Relaxed structures: PbTiO3/NaSbO3 on Ca0.5Pb0.5Zr0.5Ge0.5O3(001)

Each layer is strained to the substrate's lattice, and an alloy is one ordered cell. In a superlattice, the layers' middles were held while the interfaces relaxed.

A superlattice of the two layers (Na11O72Pb13Sb11Ti13), relaxed in r2SCAN:
120
Lattice="5.555 0 0 0 5.555 0 0 0 46.5568" pbc="T T T"
Sb 0.003 5.548 0.033
Ti 2.789 2.736 0.09
O 4.137 1.389 0.212
O 4.174 4.163 0.191
O 0.464 0.083 1.935
Na 5.546 2.672 1.877
O 2.389 2.838 1.913
Na 2.81 5.405 1.885
O 3.962 1.186 3.482
O 4.373 3.971 3.474
Sb 5.551 0.004 3.831
Sb 2.781 2.778 3.823
O 1.186 1.581 4.163
O 1.589 4.357 4.158
Na 2.729 0.181 5.714
O 3.279 2.662 5.723
Na 0.048 2.96 5.717
O 5.052 5.435 5.727
O 1.189 1.579 7.277
O 1.589 4.356 7.277
Sb 0 0 7.622
Sb 2.777 2.777 7.622
O 3.966 1.199 7.967
O 4.366 3.976 7.967
O 0.496 0.115 9.527
Na 5.507 2.597 9.527
O 2.282 2.892 9.527
Na 2.826 5.375 9.527
O 3.966 1.199 11.087
O 4.366 3.976 11.087
Sb 0 0 11.433
Sb 2.777 2.777 11.433
O 1.189 1.579 11.778
O 1.589 4.356 11.778
Na 2.729 0.18 13.338
O 3.273 2.663 13.338
Na 0.048 2.958 13.338
O 5.059 5.44 13.338
O 1.187 1.577 14.886
O 1.59 4.358 14.91
Sb 5.551 0.001 15.236
Sb 2.778 2.773 15.235
O 3.963 1.195 15.581
O 4.366 3.974 15.587
O 0.471 0.139 17.137
Na 5.518 2.603 17.142
O 2.293 2.853 17.135
Na 2.804 5.37 17.127
O 4.359 3.966 18.714
O 3.935 1.162 18.752
Sb 2.772 2.769 19.04
Sb 5.548 5.543 19.038
O 1.591 4.361 19.268
O 1.164 1.594 19.377
O 3.107 2.729 20.961
O 5.299 5.451 20.97
Pb 2.766 0.116 21.143
Na 0.004 2.91 21.156
O 1.356 1.362 22.814
O 1.404 4.123 22.832
Ti 5.552 0.12 22.945
Ti 2.794 2.911 22.946
O 4.125 1.303 23.061
O 4.183 4.104 23.082
Pb 2.79 0.212 24.925
O 2.647 2.685 24.901
Pb 0.019 2.99 24.876
O 0.13 5.478 24.9
O 4.149 1.319 26.798
O 4.183 4.1 26.792
Ti 0.008 0.118 26.874
Ti 2.782 2.898 26.874
O 1.407 1.322 26.965
O 1.372 4.1 26.957
Pb 2.784 0.153 28.846
O 2.89 2.715 28.838
Pb 0.006 2.931 28.839
O 5.442 5.489 28.838
O 1.384 1.394 30.722
O 1.394 4.171 30.722
Ti 0 0 30.805
Ti 2.777 2.777 30.805
O 4.161 1.384 30.887
O 4.171 4.161 30.887
O 0.115 0 32.774
Pb 2.781 0 32.774
O 2.663 2.778 32.774
Pb 5.552 2.777 32.774
Ti 0 0 34.743
O 4.161 1.384 34.66
Ti 2.777 2.777 34.743
O 4.171 4.161 34.66
O 1.384 1.394 34.825
O 1.394 4.171 34.825
Pb 2.774 0 36.712
O 5.44 0 36.712
Pb 0.003 2.778 36.712
O 2.892 2.777 36.712
O 1.359 1.462 38.599
O 1.402 4.24 38.587
Ti 2.786 2.685 38.691
Ti 0.002 5.467 38.655
O 4.169 1.439 38.755
O 4.159 4.224 38.754
Pb 0.044 2.59 40.642
O 2.643 2.883 40.641
Pb 2.787 5.345 40.641
O 0.113 0.08 40.656
O 4.179 1.457 42.506
O 4.14 4.246 42.516
Ti 5.549 5.462 42.574
O 1.359 1.469 42.709
Ti 2.806 2.666 42.664
O 1.384 4.245 42.723
O 5.341 0.082 44.606
Pb 0.058 2.685 44.563
O 2.934 2.846 44.58
Pb 2.769 5.39 44.565
O 1.35 1.449 46.334
O 1.414 4.208 46.318
